Relaxed point defects in BGa2As3 (Cmc21)

Each is one defect in a periodic cell, named by the atoms that it adds and removes. Nearby atoms may have rearranged, and its site needn't be the most stable one. Unless it was free, the lattice is the bulk crystal's, which may come from another functional.

One interstitial H atom (As36B12Ga24H, charge +1), loosely relaxed in r2SCAN:
73
Lattice="11.3592 0 0 0 0 12.4294 5.6796 -9.8287 6.2147" pbc="T T T"
As 11.326 -0.908 2.074
As 3.96 -1.244 2.429
As 7.346 -1.248 2.426
B 5.652 -2.278 3.073
Ga 1.804 -2.178 3.092
Ga 9.497 -2.191 3.088
As 11.348 -5.655 5.213
As 5.655 -2.36 5.219
As 9.662 -8.555 5.549
As 13.033 -8.56 5.522
As 3.976 -5.272 5.535
As 7.342 -5.281 5.549
As 1.67 -2.013 5.52
As 9.626 -2.049 5.525
Ga 7.494 -7.635 6.211
Ga 15.187 -7.624 6.173
B 11.35 -7.519 6.177
Ga 9.512 -4.387 6.212
Ga 13.175 -4.361 6.21
B 5.66 -4.23 6.181
Ga 3.821 -1.08 6.221
Ga 7.492 -1.081 6.216
B 11.319 -1.034 6.172
As 11.331 -7.429 8.329
As 5.656 -4.146 8.329
As 11.33 -0.89 8.319
As 15.296 -7.794 8.599
As 9.647 -4.535 8.639
As 13.032 -4.525 8.637
As 3.963 -1.25 8.643
As 7.348 -1.247 8.641
As 7.326 -7.818 8.655
B 5.606 -8.869 9.203
Ga 9.498 -8.724 9.317
Ga 13.159 -8.733 9.301
B 11.343 -5.564 9.282
Ga 3.831 -5.452 9.309
Ga 7.482 -5.463 9.292
B 5.657 -2.282 9.288
Ga 1.807 -2.183 9.308
Ga 9.497 -2.184 9.311
As 5.5 -9.06 11.339
As 11.369 -5.649 11.426
As 5.657 -2.352 11.435
H 6.922 -8.542 11.588
As 13.086 -8.561 11.734
As 3.99 -5.26 11.739
As 7.364 -5.198 11.72
As 1.677 -2.002 11.731
As 9.653 -1.995 11.734
As 9.732 -8.559 11.752
B 11.41 -7.511 12.392
Ga 9.555 -4.325 12.412
Ga 13.184 -4.343 12.425
B 5.661 -4.215 12.402
Ga 3.825 -1.069 12.428
Ga 7.495 -1.072 12.428
B 11.344 -0.974 12.363
Ga 15.204 -7.57 12.453
Ga 7.83 -7.354 12.641
As 11.356 -7.426 14.543
As 5.653 -4.145 14.547
As 9.646 -4.535 14.844
As 7.367 -7.798 14.942
As 15.329 -7.795 14.861
As 13.035 -4.522 14.853
B 5.648 -8.851 15.485
Ga 13.169 -8.737 15.529
B 11.344 -5.56 15.496
Ga 3.831 -5.442 15.541
Ga 9.545 -8.742 15.557
Ga 7.481 -5.424 15.559
As 5.665 -8.928 17.636

One interstitial H atom (As36B12Ga24H, charge -1), loosely relaxed in r2SCAN:
73
Lattice="11.3592 0 0 0 0 12.4294 5.6796 -9.8287 6.2147" pbc="T T T"
As 11.338 -0.935 2.123
As 4.003 -1.21 2.425
As 7.389 -1.237 2.432
B 5.692 -2.273 3.057
Ga 9.539 -2.27 3.084
Ga 1.849 -2.145 3.113
H 9.586 -0.024 3.862
As 11.398 -5.652 5.207
As 5.699 -2.372 5.208
As 9.71 -8.555 5.508
As 13.089 -8.565 5.527
As 4.024 -5.285 5.542
As 7.402 -5.283 5.512
As 9.701 -2.051 5.534
As 1.707 -2.002 5.545
Ga 15.261 -7.648 6.2
B 11.397 -7.52 6.157
Ga 9.562 -4.371 6.211
Ga 13.227 -4.352 6.214
B 5.713 -4.241 6.17
Ga 3.871 -1.066 6.192
Ga 7.549 -1.086 6.184
B 11.365 -0.985 6.224
Ga 7.594 -7.605 6.272
As 11.338 -7.403 8.299
As 5.736 -4.151 8.325
As 11.372 -0.887 8.358
As 7.33 -7.793 8.65
As 15.273 -7.77 8.628
As 9.72 -4.485 8.634
As 13.101 -4.514 8.647
As 4.01 -1.242 8.627
As 7.398 -1.241 8.626
Ga 13.134 -8.679 9.273
Ga 9.49 -8.642 9.266
Ga 7.592 -5.486 9.259
B 11.398 -5.542 9.269
Ga 3.903 -5.439 9.328
B 5.707 -2.28 9.273
Ga 1.854 -2.17 9.328
Ga 9.544 -2.167 9.334
B 16.244 -9.291 9.609
As 11.398 -5.65 11.421
As 5.698 -2.374 11.425
As 5.688 -8.95 11.5
As 9.705 -8.552 11.719
As 13.083 -8.559 11.722
As 7.398 -5.281 11.707
As 4.02 -5.293 11.758
As 1.71 -2 11.759
As 9.683 -2.012 11.756
Ga 7.553 -7.625 12.395
B 11.396 -7.524 12.379
Ga 9.552 -4.373 12.406
Ga 13.223 -4.351 12.428
B 5.71 -4.248 12.379
Ga 3.874 -1.067 12.423
Ga 7.525 -1.085 12.435
B 11.368 -0.965 12.394
Ga 15.234 -7.64 12.46
As 11.395 -7.44 14.535
As 5.697 -4.15 14.535
As 7.382 -7.808 14.838
As 9.668 -4.597 14.83
As 15.362 -7.794 14.882
As 13.071 -4.506 14.859
B 5.7 -8.841 15.509
Ga 9.55 -8.722 15.518
Ga 13.211 -8.735 15.532
B 11.387 -5.573 15.49
Ga 7.513 -5.478 15.521
Ga 3.866 -5.443 15.541
As 5.75 -8.917 17.659

One interstitial H atom (As36B12Ga24H, atomic moments summing to 0.5 μB), loosely relaxed in r2SCAN:
73
Lattice="11.3592 0 0 0 0 12.4294 5.6796 -9.8287 6.2147" pbc="T T T"
As 11.326 -0.906 2.063
As 3.972 -1.233 2.429
As 7.358 -1.24 2.433
B 5.661 -2.274 3.074
Ga 1.811 -2.167 3.086
Ga 9.508 -2.19 3.1
As 11.361 -5.66 5.214
As 5.661 -2.359 5.221
As 13.041 -8.567 5.519
As 3.977 -5.262 5.529
As 9.624 -2.104 5.537
As 1.672 -1.983 5.514
As 9.661 -8.547 5.552
As 7.339 -5.303 5.551
Ga 7.49 -7.645 6.249
Ga 15.191 -7.616 6.163
B 11.363 -7.525 6.179
Ga 9.507 -4.426 6.216
Ga 13.177 -4.336 6.201
B 5.668 -4.231 6.182
Ga 3.834 -1.056 6.213
Ga 7.508 -1.079 6.207
B 11.293 -1.043 6.16
As 11.34 -7.429 8.332
As 5.67 -4.144 8.333
As 11.334 -0.879 8.31
As 15.298 -7.781 8.581
As 9.652 -4.543 8.642
As 13.041 -4.521 8.634
As 3.972 -1.238 8.64
As 7.359 -1.248 8.638
As 7.326 -7.826 8.696
B 5.58 -8.882 9.212
Ga 9.513 -8.716 9.343
Ga 13.176 -8.722 9.315
B 11.352 -5.56 9.286
Ga 7.489 -5.466 9.323
Ga 3.843 -5.445 9.312
B 5.663 -2.278 9.287
Ga 1.812 -2.174 9.3
Ga 9.511 -2.187 9.309
As 16.606 -9.159 11.26
As 11.376 -5.648 11.433
As 5.669 -2.353 11.436
As 13.076 -8.549 11.746
H 6.731 -8.404 11.687
As 4.007 -5.267 11.746
As 7.392 -5.208 11.748
As 1.687 -1.998 11.725
As 9.665 -2.004 11.733
As 9.744 -8.541 11.767
Ga 15.186 -7.591 12.434
B 11.413 -7.513 12.397
Ga 9.559 -4.332 12.426
Ga 13.2 -4.342 12.418
B 5.685 -4.219 12.399
Ga 3.839 -1.063 12.425
Ga 7.51 -1.078 12.43
B 11.349 -0.975 12.356
Ga 7.746 -7.459 12.543
As 11.366 -7.428 14.544
As 5.672 -4.141 14.548
As 7.38 -7.782 14.9
As 15.345 -7.792 14.851
As 9.656 -4.537 14.854
As 13.044 -4.517 14.85
B 5.672 -8.835 15.48
Ga 13.185 -8.733 15.525
B 11.356 -5.564 15.498
Ga 3.844 -5.44 15.533
Ga 9.535 -8.721 15.552
Ga 7.494 -5.441 15.558
As 5.672 -8.925 17.635
